Relaxed surfaces of Cd5LiS7In (Pm)

Miller indices refer to the conventional cell with roughly a = 7.1 Å, b = 4.1 Å, c = 22.3 Å, beta = 90.2°. A slab's termination, or an adsorbate's site, needn't be the most stable one. Unless it was free, the lattice is the bulk crystal's, which may come from another functional.

A (001) slab (10 Cd, 2 In, 2 Li and 14 S atoms), relaxed in r2SCAN+rVV10 with the first 12 atoms held:
28
Lattice="4.1039 0 0 0 7.1252 0 0 0 34.2215" pbc="T T F"
S 0 0.046 13.852
S 2.052 3.565 13.856
Cd 0 2.409 14.732
Cd 2.052 5.947 14.654
S 0 2.425 17.244
S 2.052 5.939 17.167
Cd 2.052 1.176 18.004
Cd 0 4.817 18.101
S 2.052 1.026 20.516
S 0 4.82 20.612
Cd 0 2.367 20.925
Li 2.052 5.869 21.059
S 2.052 6.026 7.029
S 0 2.392 7.151
In 2.052 1.178 7.893
Cd 0 4.856 7.902
S 2.052 1.228 10.436
S 0 4.787 10.477
Cd 0 0.017 11.323
Cd 2.052 3.616 11.321
Li 2.052 1.27 23.137
Cd 0 4.725 23.392
S 0 2.286 23.649
S 2.052 6.106 23.782
Cd 0 2.263 26.22
In 2.052 6.05 26.316
S 0 4.769 26.94
S 2.052 1.182 27.218

A (001) slab (20 Cd, 4 In, 4 Li and 28 S atoms), relaxed in r2SCAN+rVV10 with the first 32 atoms held:
56
Lattice="4.1039 0 0 0 7.1252 0 0 0 56.5903" pbc="T T F"
S 0 2.425 17.244
S 2.052 5.939 17.167
Cd 2.052 1.176 18.004
Cd 0 4.817 18.101
S 2.052 1.026 20.516
S 0 4.82 20.612
Cd 0 2.367 20.925
Li 2.052 5.869 21.059
Li 2.052 1.277 23.112
Cd 0 4.761 23.358
S 0 2.313 23.58
S 2.052 6.123 23.766
Cd 0 2.277 26.105
In 2.052 6.025 26.307
S 0 4.743 26.801
S 2.052 1.208 27.031
S 2.052 5.894 29.559
S 0 2.322 29.685
In 2.052 1.091 30.268
Cd 0 4.751 30.406
S 2.052 1.112 32.816
S 0 4.685 32.939
Cd 2.052 3.483 33.709
Cd 0 7.059 33.711
S 2.052 3.467 36.225
S 0 7.074 36.221
Cd 2.052 5.849 37.023
Cd 0 2.311 37.101
S 2.052 5.841 39.536
S 0 2.327 39.613
Cd 2.052 1.078 40.373
Cd 0 4.72 40.47
S 2.052 6.016 6.978
S 0 2.381 7.104
In 2.052 1.167 7.846
Cd 0 4.847 7.85
S 2.052 1.216 10.389
S 0 4.777 10.426
Cd 0 0.005 11.276
Cd 2.052 3.606 11.27
S 0 0.043 13.804
S 2.052 3.566 13.805
Cd 2.052 5.944 14.637
Cd 0 2.407 14.71
S 2.052 0.953 42.906
S 0 4.741 43.005
Cd 0 2.29 43.358
Li 2.052 5.793 43.457
Li 2.052 1.201 45.536
Cd 0 4.659 45.781
S 0 2.221 46.062
S 2.052 6.038 46.181
Cd 0 2.209 48.636
In 2.052 5.991 48.715
S 0 4.713 49.347
S 2.052 1.121 49.622
